Relaxed structures from a DFT study of the intrinsic stacking fault on (111) in a random zinc-blende Ga0.25Al0.75Sb alloy

They can include metastable forms and reference structures, such as a clean host or a free molecule. Learned potentials proposed many of the starting structures, and made any amorphous part.

The alloy (54 Al, 18 Ga and 72 Sb atoms), relaxed in r2SCAN:
144
Lattice="13.0839 -7.554 0 0 15.1079 0 0 -2.518 21.3989" pbc="T T T"
Al 10.895 -6.292 0.441
Al 4.362 -2.52 0.44
Ga 8.728 -2.518 0.446
Al 13.081 -2.512 0.441
Al 2.178 1.252 0.442
Al 6.549 1.255 0.443
Al 10.908 1.257 0.446
Al 4.36 5.038 0.439
Al 8.724 5.033 0.445
Ga 2.176 8.818 0.431
Al 6.542 8.822 0.447
Ga 0.001 12.585 0.43
Sb 10.892 -6.289 3.114
Sb 4.361 -2.515 3.111
Sb 8.732 -2.52 3.106
Sb 13.076 -2.505 3.115
Sb 2.176 1.262 3.115
Sb 6.552 1.262 3.116
Sb 10.899 1.254 3.121
Sb 4.361 5.039 3.111
Sb 8.72 5.024 3.118
Sb 13.081 5.039 3.094
Sb 2.182 8.819 3.096
Sb 6.552 8.82 3.118
Ga 8.722 -5.026 4
Al 13.074 -5.028 4.002
Al 2.176 -1.261 4
Al 6.549 -1.262 4
Ga 10.898 -1.26 3.998
Al 4.364 2.519 4.003
Ga 8.726 2.511 4.003
Al 2.181 6.304 3.998
Al 6.543 6.297 4.008
Al 10.899 6.294 3.995
Al 0.002 10.076 3.997
Al 4.365 10.074 4.002
Sb 8.711 -5.03 6.663
Sb 13.082 -5.035 6.674
Sb 2.176 -1.273 6.675
Sb 6.542 -1.275 6.672
Sb 10.909 -1.26 6.66
Sb 4.361 2.507 6.675
Sb 8.724 2.512 6.665
Sb 2.193 6.302 6.671
Sb 6.533 6.299 6.68
Sb 10.9 6.294 6.668
Sb 0.016 10.079 6.672
Sb 4.362 10.071 6.68
Al 13.079 -7.557 7.565
Ga 6.538 -3.781 7.563
Al 10.895 -3.777 7.558
Al 4.36 -0.017 7.564
Al 8.724 -0.011 7.556
Al 2.184 3.78 7.562
Al 6.54 3.775 7.56
Al 10.908 3.774 7.557
Al 0.008 7.558 7.555
Ga 4.362 7.562 7.563
Al 8.719 7.56 7.559
Ga 2.192 11.328 7.568
Sb 13.07 -7.543 10.236
Sb 6.545 -3.766 10.227
Sb 10.892 -3.775 10.235
Sb 4.358 -0.008 10.236
Sb 8.728 -0.012 10.231
Sb 2.178 3.777 10.233
Sb 6.547 3.77 10.232
Sb 10.905 3.77 10.23
Sb -0.001 7.554 10.227
Sb 4.365 7.555 10.223
Sb 8.733 7.564 10.233
Sb 2.187 11.337 10.227
Ga 10.899 -6.282 11.13
Ga 4.365 -2.521 11.114
Ga 8.721 -2.519 11.127
Al 13.077 -2.517 11.131
Al 6.547 1.245 11.131
Al 2.175 1.257 11.13
Al 10.904 1.251 11.134
Al 4.364 5.035 11.123
Al 8.727 5.039 11.125
Al 2.182 8.813 11.121
Al 6.545 8.82 11.12
Al -0.001 12.596 11.123
Sb 10.904 -6.275 13.804
Sb 4.357 -2.525 13.792
Sb 8.73 -2.515 13.803
Sb 13.078 -2.511 13.815
Sb 6.559 1.249 13.814
Sb 10.907 1.249 13.82
Sb 2.182 1.262 13.811
Sb 4.362 5.035 13.808
Sb 8.728 5.037 13.808
Sb 13.082 5.037 13.806
Sb 2.166 8.804 13.808
Sb 6.536 8.814 13.803
Al 13.082 -7.551 14.707
Al 6.543 -3.774 14.697
Ga 10.905 -3.763 14.703
Al 4.366 -0.006 14.7
Ga 8.735 -0.01 14.708
Ga 13.079 -0.006 14.717
Al 2.176 3.782 14.712
Al 6.547 3.774 14.707
Al 10.907 3.773 14.712
Al 4.353 7.555 14.711
Al 8.724 7.562 14.699
Al 2.174 11.324 14.707
Sb 13.081 -7.571 17.394
Sb 6.541 -3.773 17.381
Sb 10.917 -3.77 17.378
Sb 4.356 -0.004 17.384
Sb 8.728 -0.001 17.382
Sb 2.171 3.779 17.395
Sb 6.538 3.781 17.389
Sb 10.913 3.781 17.394
Sb 0.009 7.548 17.388
Sb 4.35 7.565 17.396
Sb 8.72 7.558 17.383
Sb 2.169 11.321 17.395
Al 10.904 -6.293 18.276
Al 4.355 -2.523 18.282
Al 8.728 -2.522 18.274
Al 2.173 1.255 18.282
Al 6.541 1.257 18.271
Al 10.912 1.259 18.279
Ga 0.004 5.041 18.28
Al 4.351 5.044 18.286
Al 8.725 5.039 18.281
Ga 2.171 8.809 18.286
Al 6.541 8.819 18.282
Ga 0.002 12.58 18.291
Sb 10.898 -6.288 20.948
Sb 8.73 -2.527 20.95
Sb 6.545 1.256 20.944
Sb 0.007 5.041 20.943
Sb 13.08 5.027 20.95
Sb 2.174 8.809 20.946
Sb 4.363 -2.519 20.954
Sb 2.177 1.255 20.953
Sb 10.909 1.258 20.953
Sb 4.355 5.045 20.957
Sb 8.717 5.034 20.952
Sb 6.552 8.821 20.954

The alloy (54 Al, 18 Ga and 72 Sb atoms), relaxed in r2SCAN:
144
Lattice="13.0839 -7.554 0 0 15.1079 0 2.1806 1.259 21.3991" pbc="T T T"
Ga 8.728 -2.519 0.445
Al 13.08 -2.512 0.441
Al 2.178 1.252 0.441
Al 6.549 1.256 0.443
Al 10.908 1.257 0.446
Al 4.36 5.039 0.44
Al 8.725 5.033 0.444
Ga 13.085 5.031 0.43
Ga 2.177 8.818 0.432
Al 6.542 8.821 0.447
Al 10.895 8.815 0.441
Al 4.361 12.588 0.439
Sb 8.73 -2.523 3.106
Sb 13.074 -2.509 3.115
Sb 2.174 1.259 3.114
Sb 6.549 1.259 3.116
Sb 10.897 1.251 3.121
Sb 4.36 5.036 3.111
Sb 8.718 5.02 3.117
Sb 13.079 5.035 3.094
Sb 2.18 8.816 3.096
Sb 6.551 8.816 3.118
Sb 10.89 8.815 3.114
Sb 4.36 12.59 3.111
Al 13.073 -5.031 4.002
Al 6.548 -1.264 4
Ga 10.896 -1.262 3.998
Al 4.363 2.517 4.003
Ga 8.725 2.509 4.003
Al 13.085 2.519 3.997
Al 2.18 6.301 3.998
Al 6.542 6.294 4.008
Al 10.897 6.291 3.995
Al 4.363 10.072 4.002
Ga 8.721 10.08 4.001
Al 2.175 13.844 3.999
Sb 13.085 -5.033 6.674
Sb 6.545 -1.272 6.672
Sb 10.911 -1.256 6.661
Sb 4.363 2.51 6.675
Sb 8.726 2.516 6.665
Sb 13.102 2.529 6.672
Sb 2.195 6.305 6.672
Sb 6.534 6.302 6.68
Sb 10.902 6.298 6.667
Sb 4.363 10.074 6.68
Sb 8.713 10.082 6.664
Sb 2.178 13.838 6.674
Al 10.897 -3.774 7.558
Al 4.361 -0.015 7.563
Al 8.726 -0.007 7.557
Al 13.093 0.007 7.555
Al 2.185 3.782 7.561
Al 6.542 3.778 7.56
Al 10.909 3.778 7.556
Ga 4.363 7.565 7.564
Al 8.72 7.563 7.559
Al 13.081 7.553 7.565
Ga 2.193 11.331 7.567
Ga 6.538 11.329 7.562
Sb 10.893 -3.776 10.235
Sb 4.357 -0.012 10.234
Sb 8.728 -0.01 10.232
Sb 13.084 0 10.228
Sb 2.178 3.776 10.232
Sb 6.548 3.77 10.233
Sb 10.905 3.772 10.229
Sb 4.364 7.555 10.224
Sb 8.73 7.56 10.232
Sb 13.071 7.559 10.237
Sb 2.185 11.338 10.227
Sb 6.54 11.339 10.225
Ga 8.715 -2.522 11.118
Al 13.08 -2.516 11.132
Al 6.542 1.246 11.128
Al 2.176 1.255 11.128
Al 10.907 1.256 11.133
Al 4.363 5.034 11.123
Al 8.73 5.037 11.13
Al 13.083 5.037 11.13
Al 2.182 8.817 11.121
Al 6.544 8.819 11.122
Ga 10.898 8.821 11.124
Ga 4.361 12.585 11.118
Sb 8.715 -2.517 13.793
Sb 13.086 -2.498 13.816
Sb 2.178 1.262 13.809
Sb 6.539 1.253 13.81
Sb 10.914 1.263 13.819
Sb 4.365 5.039 13.808
Sb 8.74 5.027 13.813
Sb 13.087 5.026 13.817
Sb 2.175 8.819 13.81
Sb 6.54 8.811 13.806
Sb 10.906 8.816 13.797
Sb 4.346 12.58 13.796
Al 10.902 -3.769 14.695
Al 4.353 -0.01 14.707
Al 8.727 0 14.703
Ga 13.09 0.015 14.715
Al 2.181 3.781 14.712
Al 6.548 3.774 14.706
Ga 10.917 3.771 14.714
Al 4.355 7.558 14.711
Al 8.728 7.553 14.702
Al 13.085 7.551 14.706
Ga 2.178 11.324 14.71
Al 6.533 11.333 14.701
Sb 10.898 -3.773 17.38
Sb 4.349 -0.013 17.396
Sb 8.723 0 17.385
Sb 13.101 0.007 17.386
Sb 2.181 3.759 17.397
Sb 6.538 3.775 17.388
Sb 10.909 3.779 17.386
Sb 4.352 7.555 17.394
Sb 8.719 7.561 17.386
Sb 13.091 7.56 17.39
Sb 2.19 11.325 17.383
Sb 6.529 11.344 17.39
Al 8.72 -2.514 18.283
Al 13.085 -2.519 18.275
Ga 2.182 1.247 18.29
Al 6.535 1.254 18.281
Al 10.91 1.256 18.275
Al 4.355 5.033 18.285
Al 8.722 5.038 18.273
Al 13.095 5.038 18.278
Ga 2.187 8.821 18.282
Al 6.531 8.823 18.282
Al 10.905 8.817 18.28
Ga 4.35 12.585 18.286
Sb 13.079 -2.512 20.948
Sb 2.176 1.249 20.95
Sb 8.726 5.035 20.946
Sb 2.188 8.82 20.945
Sb 4.355 12.585 20.946
Sb 8.732 -2.511 20.955
Sb 6.544 1.258 20.952
Sb 10.911 1.25 20.951
Sb 4.358 5.033 20.955
Sb 13.091 5.036 20.952
Sb 6.536 8.824 20.955
Sb 10.898 8.812 20.952

The alloy (54 Al, 18 Ga and 72 Sb atoms), relaxed in r2SCAN:
144
Lattice="13.0839 -7.554 0 0 15.1079 0 -2.1806 1.259 21.399" pbc="T T T"
Ga 8.729 -2.518 0.445
Al 2.178 1.252 0.441
Al 6.549 1.255 0.443
Al 10.908 1.257 0.446
Al -0.003 5.042 0.442
Al 4.359 5.038 0.439
Al 8.725 5.034 0.445
Ga 2.176 8.818 0.431
Al 6.542 8.821 0.447
Al 10.895 8.815 0.442
Ga 0.002 12.585 0.429
Al 4.362 12.588 0.439
Sb 4.363 -2.518 3.111
Sb 8.734 -2.523 3.106
Sb 2.178 1.259 3.114
Sb 6.553 1.259 3.116
Sb 10.901 1.251 3.12
Sb -0.006 5.045 3.115
Sb 4.363 5.036 3.111
Sb 8.722 5.021 3.118
Sb 2.184 8.816 3.096
Sb 6.554 8.816 3.118
Sb 10.894 8.816 3.115
Sb -0.001 12.589 3.093
Ga 8.723 -5.028 4
Al 6.55 -1.265 4
Ga 10.899 -1.262 3.998
Al -0.008 2.523 4.003
Al 4.365 2.517 4.002
Ga 8.727 2.509 4.003
Al 2.182 6.302 3.998
Al 6.544 6.294 4.008
Al 10.901 6.291 3.995
Al 0.003 10.073 3.997
Al 4.366 10.072 4.003
Al 2.178 13.844 4
Sb 8.709 -5.027 6.663
Sb 6.54 -1.272 6.672
Sb 10.907 -1.256 6.66
Sb -0.003 2.522 6.674
Sb 4.359 2.511 6.674
Sb 8.722 2.516 6.664
Sb 2.191 6.306 6.672
Sb 6.531 6.302 6.679
Sb 10.898 6.298 6.667
Sb 0.014 10.083 6.672
Sb 4.359 10.074 6.681
Sb 2.175 13.838 6.675
Al 10.893 -3.774 7.558
Al 4.359 -0.014 7.564
Al 8.722 -0.008 7.555
Al 2.183 3.782 7.562
Al 6.539 3.777 7.559
Al 10.906 3.778 7.555
Al 0.005 7.561 7.556
Ga 4.361 7.564 7.564
Al 8.717 7.562 7.559
Ga 2.189 11.331 7.568
Ga 6.536 11.329 7.563
Al -0.005 15.107 7.564
Sb 6.545 -3.768 10.226
Sb 10.891 -3.776 10.234
Sb -0.012 0.007 10.236
Sb 4.36 -0.008 10.236
Sb 8.727 -0.011 10.23
Sb 2.182 3.776 10.234
Sb 6.55 3.769 10.232
Sb 10.904 3.773 10.228
Sb -0.001 7.555 10.229
Sb 4.366 7.552 10.224
Sb 8.731 7.559 10.232
Sb 2.186 11.339 10.227
Ga 10.898 -6.287 11.123
Ga 4.365 -2.52 11.113
Ga 8.718 -2.518 11.125
Al 6.547 1.248 11.133
Al 2.176 1.255 11.13
Al 10.901 1.256 11.132
Al -0.004 5.034 11.129
Al 4.369 5.032 11.126
Al 8.728 5.035 11.132
Al 2.185 8.815 11.119
Al 6.547 8.818 11.121
Al -0.004 12.593 11.127
Sb 10.901 -6.292 13.796
Sb 8.722 -2.5 13.801
Sb 2.178 1.255 13.812
Sb 6.553 1.262 13.817
Sb 10.897 1.264 13.816
Sb 0.003 5.039 13.811
Sb 4.379 5.028 13.812
Sb 8.727 5.026 13.818
Sb 2.181 8.811 13.805
Sb 6.545 8.814 13.805
Sb -0.016 12.581 13.812
Sb 4.355 12.59 13.79
Al 6.54 -3.769 14.694
Al 10.901 -3.774 14.702
Al 4.366 -0.001 14.701
Ga 8.728 0.01 14.71
Al 2.187 3.776 14.707
Ga 6.556 3.771 14.712
Ga 10.898 3.769 14.718
Al -0.005 7.559 14.712
Al 4.365 7.551 14.707
Al 8.727 7.552 14.705
Al 2.174 11.332 14.705
Al -0.01 15.103 14.708
Sb 6.537 -3.773 17.38
Sb 10.901 -3.795 17.39
Sb 4.36 0 17.384
Sb 8.739 0.004 17.383
Sb 2.177 3.777 17.389
Sb 6.548 3.778 17.384
Sb 10.912 3.77 17.389
Sb -0.01 7.556 17.395
Sb 4.357 7.559 17.39
Sb 8.733 7.56 17.39
Sb 2.169 11.343 17.392
Sb -0.014 15.1 17.396
Al 4.359 -2.514 18.284
Al 8.723 -2.52 18.275
Al 2.174 1.255 18.281
Al 6.548 1.255 18.273
Ga 10.907 1.265 18.282
Al -0.009 5.032 18.282
Al 4.362 5.036 18.275
Al 8.732 5.038 18.279
Al 2.17 8.823 18.284
Al 6.545 8.816 18.279
Ga 10.903 8.805 18.292
Ga -0.01 12.587 18.285
Sb 8.717 -2.512 20.948
Sb 6.549 1.25 20.949
Sb 10.91 1.265 20.944
Sb 4.364 5.034 20.947
Sb -0.006 12.586 20.945
Sb 4.371 -2.51 20.955
Sb 2.182 1.258 20.953
Sb -0.005 5.033 20.953
Sb 8.728 5.036 20.953
Sb 2.174 8.823 20.956
Sb 6.536 8.812 20.951
Sb 10.898 8.804 20.951

The alloy (54 Al, 18 Ga and 72 Sb atoms), relaxed in r2SCAN:
144
Lattice="13.0839 -7.554 0 0 15.1079 0 2.1806 1.259 21.3992" pbc="T T T"
Al 13.079 -2.51 0.445
Al 2.178 1.252 0.443
Al 6.549 1.253 0.444
Al 10.906 1.257 0.447
Al 4.359 5.039 0.443
Al 8.725 5.031 0.448
Ga 13.086 5.032 0.439
Ga 2.177 8.819 0.44
Al 6.543 8.821 0.449
Al 10.894 8.816 0.443
Al 4.364 12.589 0.443
Ga 8.727 -2.518 0.454
Sb 8.731 -2.522 3.113
Sb 13.076 -2.508 3.118
Sb 2.177 1.26 3.116
Sb 6.551 1.259 3.117
Sb 10.898 1.251 3.122
Sb 4.361 5.038 3.114
Sb 8.72 5.021 3.121
Sb 13.081 5.038 3.101
Sb 2.183 8.818 3.103
Sb 6.553 8.818 3.12
Sb 10.892 8.816 3.117
Sb 4.363 12.592 3.115
Al 13.074 -5.031 4.005
Al 6.549 -1.263 4.005
Ga 10.897 -1.261 4.002
Al 4.364 2.517 4.004
Ga 8.725 2.509 4.005
Al 13.084 2.519 4
Al 2.18 6.302 4.002
Al 6.543 6.296 4.011
Al 10.898 6.292 3.999
Al 4.366 10.074 4.007
Ga 8.722 10.079 4.004
Al 2.178 13.846 4.004
Sb 13.081 -5.036 6.677
Sb 6.541 -1.274 6.677
Sb 10.907 -1.259 6.663
Sb 4.358 2.509 6.676
Sb 8.721 2.514 6.666
Sb 13.098 2.526 6.675
Sb 2.191 6.304 6.675
Sb 6.53 6.301 6.682
Sb 10.898 6.295 6.671
Sb 4.361 10.073 6.684
Sb 8.709 10.078 6.667
Sb 2.175 13.837 6.679
Al 10.893 -3.777 7.56
Al 4.36 -0.014 7.568
Al 8.723 -0.009 7.559
Al 13.089 0.005 7.558
Al 2.181 3.781 7.564
Al 6.538 3.776 7.56
Al 10.906 3.775 7.558
Ga 4.36 7.563 7.568
Al 8.716 7.56 7.563
Al 13.078 7.55 7.569
Ga 2.191 11.33 7.569
Ga 6.537 11.328 7.568
Sb 10.893 -3.778 10.236
Sb 4.362 -0.007 10.241
Sb 8.729 -0.01 10.235
Sb 13.085 0.001 10.231
Sb 2.179 3.777 10.237
Sb 6.547 3.772 10.232
Sb 10.907 3.774 10.232
Sb 4.366 7.557 10.228
Sb 8.732 7.561 10.238
Sb 13.073 7.561 10.242
Sb 2.191 11.341 10.228
Sb 6.547 11.341 10.231
Ga 8.722 -2.519 11.122
Al 13.077 -2.518 11.128
Al 2.178 1.257 11.127
Al 6.548 1.251 11.129
Al 10.905 1.256 11.129
Al 4.364 5.036 11.121
Al 8.727 5.035 11.125
Al 13.086 5.037 11.126
Al 2.183 8.819 11.117
Al 6.546 8.82 11.121
Ga 10.9 8.821 11.125
Ga 4.369 12.589 11.113
Sb 8.728 -2.513 13.784
Sb 13.075 -2.511 13.8
Sb 2.18 1.259 13.797
Sb 6.55 1.263 13.801
Sb 10.906 1.26 13.804
Sb 4.354 5.041 13.794
Sb 8.723 5.023 13.797
Sb 13.089 5.022 13.799
Sb 2.172 8.821 13.792
Sb 6.538 8.813 13.794
Sb 10.905 8.807 13.786
Sb 4.366 12.59 13.779
Al 13.081 -5.035 14.691
Al 6.545 -1.259 14.686
Ga 10.898 -1.254 14.68
Al 4.361 2.52 14.694
Ga 8.729 2.512 14.69
Ga 13.082 2.512 14.695
Al 2.173 6.306 14.694
Al 6.541 6.29 14.691
Al 10.906 6.285 14.686
Al 4.354 10.078 14.69
Al 8.726 10.073 14.681
Al 2.186 13.845 14.69
Sb 13.096 -5.041 17.376
Sb 6.529 -1.272 17.374
Sb 10.899 -1.265 17.354
Sb 4.349 2.518 17.378
Sb 8.72 2.513 17.362
Sb 13.094 2.516 17.368
Sb 2.18 6.314 17.377
Sb 6.539 6.296 17.373
Sb 10.911 6.292 17.369
Sb 4.352 10.083 17.378
Sb 8.725 10.07 17.367
Sb 2.194 13.854 17.378
Al 8.721 -2.52 18.268
Al 13.084 -2.513 18.265
Ga 2.183 1.252 18.278
Al 6.534 1.252 18.265
Al 10.908 1.251 18.257
Al 4.354 5.041 18.274
Al 8.725 5.033 18.263
Al 13.097 5.036 18.271
Ga 2.183 8.826 18.274
Al 6.536 8.82 18.272
Al 10.909 8.81 18.271
Ga 4.354 12.589 18.282
Sb 13.076 -2.51 20.95
Sb 10.91 1.247 20.946
Sb 8.724 5.033 20.947
Sb 2.189 8.822 20.948
Sb 8.735 -2.511 20.954
Sb 2.176 1.249 20.95
Sb 6.543 1.258 20.95
Sb 4.356 5.034 20.956
Sb 13.092 5.037 20.956
Sb 6.535 8.824 20.956
Sb 10.897 8.809 20.953
Sb 4.356 12.587 20.953

The alloy (54 Al, 18 Ga and 72 Sb atoms), relaxed in r2SCAN:
144
Lattice="13.0839 -7.554 0 0 15.1079 0 -2.1806 1.259 21.3989" pbc="T T T"
Al 4.362 -2.519 0.443
Al 2.177 1.255 0.443
Al 6.548 1.255 0.446
Al 10.909 1.255 0.447
Al -0.005 5.045 0.444
Al 4.356 5.041 0.442
Al 8.725 5.032 0.45
Ga 2.174 8.819 0.438
Al 6.543 8.82 0.449
Al 10.894 8.814 0.444
Ga 0.003 12.584 0.438
Ga 8.729 -2.52 0.455
Sb 4.362 -2.516 3.115
Sb 8.732 -2.523 3.114
Sb 2.176 1.261 3.116
Sb 6.55 1.26 3.119
Sb 10.899 1.251 3.122
Sb -0.008 5.047 3.118
Sb 4.359 5.038 3.113
Sb 8.719 5.022 3.122
Sb 2.182 8.817 3.101
Sb 6.552 8.817 3.12
Sb 10.891 8.816 3.118
Sb -0.002 12.591 3.1
Ga 8.722 -5.029 4.005
Al 6.548 -1.263 4.005
Ga 10.898 -1.261 4.002
Al -0.01 2.524 4.005
Al 4.363 2.518 4.005
Ga 8.726 2.509 4.005
Al 2.18 6.302 4.002
Al 6.542 6.295 4.011
Al 10.898 6.292 4
Al 0.001 10.074 4
Al 4.366 10.073 4.005
Al 2.177 13.847 4.004
Sb 8.712 -5.03 6.667
Sb 6.544 -1.274 6.676
Sb 10.911 -1.259 6.664
Sb 0.001 2.518 6.677
Sb 4.361 2.509 6.677
Sb 8.725 2.513 6.666
Sb 2.194 6.304 6.676
Sb 6.533 6.301 6.682
Sb 10.902 6.295 6.672
Sb 0.018 10.081 6.675
Sb 4.364 10.073 6.683
Sb 2.179 13.837 6.679
Al 10.896 -3.777 7.559
Al 4.362 -0.014 7.568
Al 8.726 -0.009 7.559
Al 2.184 3.781 7.565
Al 6.541 3.776 7.56
Al 10.909 3.775 7.558
Al 0.008 7.56 7.559
Ga 4.362 7.564 7.568
Al 8.719 7.559 7.563
Ga 2.194 11.33 7.57
Ga 6.539 11.328 7.568
Al -0.002 15.105 7.569
Sb 6.544 -3.766 10.231
Sb 10.889 -3.779 10.235
Sb -0.014 0.007 10.242
Sb 4.358 -0.006 10.241
Sb 8.725 -0.011 10.234
Sb 2.175 3.777 10.237
Sb 6.544 3.773 10.232
Sb 10.902 3.773 10.231
Sb -0.003 7.555 10.232
Sb 4.362 7.558 10.229
Sb 8.728 7.56 10.237
Sb 2.188 11.341 10.228
Ga 10.897 -6.288 11.123
Ga 4.365 -2.518 11.113
Ga 8.72 -2.52 11.124
Al 2.175 1.257 11.13
Al 6.546 1.252 11.127
Al 10.901 1.255 11.129
Al -0.011 5.036 11.129
Al 4.361 5.036 11.119
Al 8.725 5.035 11.127
Al 2.179 8.82 11.12
Al 6.544 8.82 11.12
Al -0.002 12.59 11.124
Sb 4.365 -2.517 13.778
Sb 8.733 -2.514 13.787
Sb 2.179 1.259 13.8
Sb 6.554 1.266 13.798
Sb 10.905 1.259 13.804
Sb -0.012 5.043 13.8
Sb 4.356 5.041 13.792
Sb 8.727 5.022 13.8
Sb 2.169 8.822 13.795
Sb 6.542 8.813 13.793
Sb 10.904 8.806 13.784
Sb 0.002 12.576 13.797
Al 8.73 -5.037 14.684
Al 6.549 -1.256 14.678
Ga 10.899 -1.25 14.688
Al -0.009 2.519 14.691
Al 4.366 2.521 14.69
Ga 8.733 2.512 14.695
Al 2.172 6.302 14.691
Al 6.545 6.289 14.689
Al 10.908 6.288 14.691
Ga -0.009 10.07 14.696
Al 4.358 10.076 14.685
Al 2.181 13.842 14.689
Sb 8.738 -5.042 17.372
Sb 6.54 -1.266 17.363
Sb 10.9 -1.244 17.363
Sb -0.013 2.516 17.376
Sb 4.361 2.514 17.372
Sb 8.731 2.515 17.368
Sb 2.178 6.298 17.373
Sb 6.548 6.29 17.371
Sb 10.914 6.303 17.378
Sb -0.008 10.082 17.37
Sb 4.363 10.073 17.37
Sb 2.172 13.838 17.376
Al 8.725 -2.516 18.266
Al 2.172 1.254 18.269
Al 6.548 1.251 18.266
Ga 10.907 1.267 18.261
Al -0.009 5.041 18.267
Al 4.362 5.035 18.269
Al 8.735 5.035 18.271
Al 2.175 8.821 18.271
Al 6.548 8.81 18.267
Ga 10.907 8.807 18.281
Ga -0.007 12.589 18.274
Al 4.36 12.589 18.274
Sb 10.912 1.265 20.939
Sb -0.005 12.587 20.947
Sb 4.373 -2.51 20.958
Sb 8.717 -2.513 20.95
Sb 6.548 1.247 20.953
Sb 2.18 1.259 20.952
Sb -0.008 5.036 20.951
Sb 4.361 5.036 20.951
Sb 8.73 5.035 20.956
Sb 2.171 8.827 20.955
Sb 6.536 8.809 20.951
Sb 10.899 8.802 20.952

The alloy (54 Al, 18 Ga and 72 Sb atoms), relaxed in r2SCAN:
144
Lattice="13.0839 -7.554 0 0 15.1079 0 0 -2.518 21.399" pbc="T T T"
Al 10.895 -6.296 0.443
Al 4.363 -2.52 0.444
Al 13.08 -2.51 0.446
Al 2.177 1.253 0.443
Al 6.549 1.255 0.446
Al 10.907 1.258 0.448
Al 4.358 5.039 0.443
Al 8.725 5.03 0.447
Ga 2.175 8.821 0.439
Al 6.544 8.82 0.448
Ga 0.001 12.585 0.437
Ga 8.728 -2.52 0.456
Sb 10.892 -6.293 3.117
Sb 4.362 -2.517 3.115
Sb 8.731 -2.523 3.114
Sb 13.076 -2.508 3.119
Sb 2.175 1.26 3.116
Sb 6.551 1.26 3.119
Sb 10.899 1.252 3.123
Sb 4.361 5.037 3.114
Sb 8.72 5.021 3.12
Sb 13.081 5.037 3.099
Sb 2.182 8.818 3.102
Sb 6.553 8.817 3.12
Ga 8.723 -5.029 4.004
Al 13.074 -5.03 4.005
Al 2.177 -1.262 4.003
Al 6.548 -1.262 4.006
Ga 10.898 -1.26 4.001
Al 4.363 2.517 4.005
Ga 8.725 2.509 4.006
Al 2.181 6.302 4.002
Al 6.543 6.295 4.01
Al 10.898 6.292 3.999
Al 0.001 10.074 4
Al 4.366 10.073 4.006
Sb 8.711 -5.027 6.667
Sb 13.082 -5.033 6.677
Sb 2.177 -1.268 6.678
Sb 6.542 -1.27 6.677
Sb 10.909 -1.255 6.663
Sb 4.359 2.512 6.677
Sb 8.723 2.517 6.666
Sb 2.193 6.307 6.675
Sb 6.532 6.304 6.682
Sb 10.9 6.298 6.672
Sb 0.017 10.084 6.675
Sb 4.362 10.076 6.684
Al 13.08 -7.555 7.569
Ga 6.538 -3.778 7.568
Al 10.895 -3.774 7.56
Al 4.361 -0.013 7.569
Al 8.724 -0.006 7.559
Al 2.182 3.783 7.565
Al 6.539 3.779 7.56
Al 10.907 3.777 7.558
Al 0.007 7.562 7.558
Ga 4.361 7.566 7.567
Al 8.718 7.562 7.563
Ga 2.193 11.332 7.57
Sb 13.072 -7.55 10.242
Sb 6.545 -3.769 10.231
Sb 10.891 -3.782 10.236
Sb 4.36 -0.011 10.241
Sb 8.728 -0.013 10.235
Sb 2.177 3.774 10.237
Sb 6.545 3.77 10.232
Sb 10.904 3.769 10.232
Sb -0.001 7.552 10.231
Sb 4.363 7.554 10.228
Sb 8.731 7.557 10.237
Sb 2.19 11.337 10.229
Ga 10.899 -6.29 11.125
Ga 4.367 -2.522 11.116
Ga 8.722 -2.521 11.123
Al 13.075 -2.52 11.127
Al 6.547 1.249 11.127
Al 2.176 1.254 11.129
Al 10.904 1.252 11.131
Al 4.362 5.034 11.121
Al 8.726 5.033 11.126
Al 2.181 8.816 11.118
Al 6.545 8.817 11.119
Al 0 12.588 11.123
Sb 10.906 -6.302 13.786
Sb 4.365 -2.518 13.781
Sb 8.732 -2.512 13.785
Sb 13.074 -2.509 13.798
Sb 2.18 1.261 13.799
Sb 6.552 1.266 13.798
Sb 10.908 1.259 13.807
Sb 4.354 5.044 13.794
Sb 8.725 5.025 13.798
Sb 2.17 8.821 13.794
Sb 6.539 8.814 13.791
Sb 0.002 12.576 13.796
Al 8.727 -5.035 14.677
Al 13.079 -5.029 14.691
Al 2.18 -1.265 14.688
Al 6.549 -1.257 14.681
Ga 10.902 -1.254 14.689
Al 4.364 2.523 14.691
Ga 8.731 2.513 14.689
Ga 13.082 2.516 14.697
Al 2.169 6.305 14.696
Al 6.543 6.291 14.69
Al 10.908 6.284 14.69
Al 4.355 10.074 14.69
Sb 8.723 -5.041 17.363
Sb 13.082 -5.019 17.375
Sb 2.172 -1.261 17.374
Sb 6.541 -1.267 17.367
Sb 10.909 -1.264 17.364
Sb 4.358 2.522 17.373
Sb 8.726 2.514 17.361
Sb 2.17 6.307 17.381
Sb 6.543 6.294 17.373
Sb 10.918 6.292 17.375
Sb 0.01 10.078 17.371
Sb 4.35 10.064 17.376
Al 10.907 -6.291 18.272
Al 4.354 -2.523 18.272
Al 8.727 -2.526 18.267
Al 2.174 1.262 18.271
Al 6.543 1.256 18.262
Al 10.912 1.258 18.261
Ga 0 5.048 18.272
Al 4.355 5.044 18.276
Al 8.73 5.032 18.265
Ga 2.171 8.816 18.276
Al 6.541 8.813 18.271
Ga 0.005 12.583 18.273
Sb 6.543 1.257 20.946
Sb 10.91 1.26 20.949
Sb 0.007 5.044 20.946
Sb 8.717 5.03 20.95
Sb 13.08 5.025 20.947
Sb 2.174 8.812 20.949
Sb 10.897 -6.29 20.954
Sb 4.362 -2.519 20.954
Sb 8.729 -2.53 20.953
Sb 2.175 1.257 20.954
Sb 4.353 5.048 20.959
Sb 6.554 8.82 20.955
